Relaxed structures: In0.5Ga0.5P/In0.25Al0.75As on GaAs(001)

Each layer is strained to the substrate's lattice, and an alloy is one quasirandom cell.

A superlattice of the two layers (Al17As24Ga12In19P24), relaxed in r2SCAN:
96
Lattice="7.9917 0 0 0 7.9917 0 0 0 34.6424" pbc="T T T"
Ga 4.041 4.009 0.69
Ga 7.943 4.015 0.656
Ga 4.05 7.975 0.68
In 7.951 7.981 0.695
P 1.991 3.996 1.902
P 2.118 0.007 2.016
P 5.996 4.077 2.049
P 5.882 7.9 2.162
In 2.045 2.041 3.503
In 5.961 2.03 3.545
In 2.034 5.958 3.494
Ga 5.956 5.951 3.5
P 7.884 5.99 4.85
P 0.018 1.991 4.987
P 4.104 5.883 4.972
P 3.991 2.111 5.109
In 7.96 4.034 6.444
In 7.951 7.944 6.447
In 4.031 7.954 6.448
Ga 4.036 4.039 6.455
P 2.107 4.107 7.81
P 5.89 4.002 7.923
P 1.994 7.879 7.923
P 5.992 0.005 8.037
In 2.031 2.031 9.27
Ga 5.956 2.036 9.294
Ga 2.036 5.957 9.263
Ga 5.964 5.966 9.279
P 0.007 5.884 10.525
P 7.887 2.113 10.638
P 3.996 5.996 10.631
P 4.097 1.99 10.744
Ga 4.017 4.031 11.978
Ga 7.958 4.04 11.994
Ga 4.031 7.95 12.017
In 7.968 7.956 11.982
P 2.008 4.004 13.244
P 5.969 4.112 13.333
P 5.905 7.872 13.448
P 2.097 7.99 13.359
In 2.044 2.04 14.832
In 5.956 2.033 14.779
In 2.035 5.957 14.846
Ga 5.952 5.952 14.82
P 7.87 5.89 16.196
P 7.97 2.099 16.272
P 4.116 5.971 16.327
P 4.029 2.009 16.405
Al 7.926 4.01 17.632
Al 4.061 7.974 17.65
In 7.923 7.972 17.64
Al 4.052 4.006 17.682
As 1.979 4.023 18.953
As 2.092 7.969 19.035
As 6.003 3.988 19.179
As 5.894 0.008 19.26
In 2.004 2.022 20.601
In 2.004 5.972 20.648
Al 5.983 5.977 20.618
Al 5.982 2.016 20.655
As 7.875 5.993 22.14
As 4.077 2.007 22.172
As 7.906 1.999 22.157
As 4.11 5.983 22.154
Al 4.032 4.007 23.557
Al 7.945 4.008 23.558
Al 4.036 7.979 23.557
Al 7.949 7.98 23.557
As 2.003 4.093 24.895
As 1.997 7.895 24.91
As 5.993 0.002 25.034
As 5.978 3.994 25.019
In 2.018 2.006 26.441
Al 5.977 2.007 26.435
Al 2.014 5.984 26.431
Al 5.98 5.984 26.435
As 7.983 5.901 27.815
As 7.879 2.091 27.907
As 4.009 6.004 27.891
As 4.113 1.986 27.983
Al 4.038 4.014 29.334
Al 7.936 4.017 29.365
Al 4.05 7.973 29.375
In 7.932 7.969 29.385
As 2.005 3.985 30.651
As 2.098 0.012 30.784
As 5.967 4.017 30.858
As 5.885 7.979 30.992
Al 5.96 2.038 32.335
In 2.039 5.952 32.328
In 2.039 2.043 32.371
Al 5.959 5.96 32.359
As 7.88 2.088 33.816
As 7.905 5.91 33.791
As 4.119 2.011 33.931
As 4.09 5.979 33.907
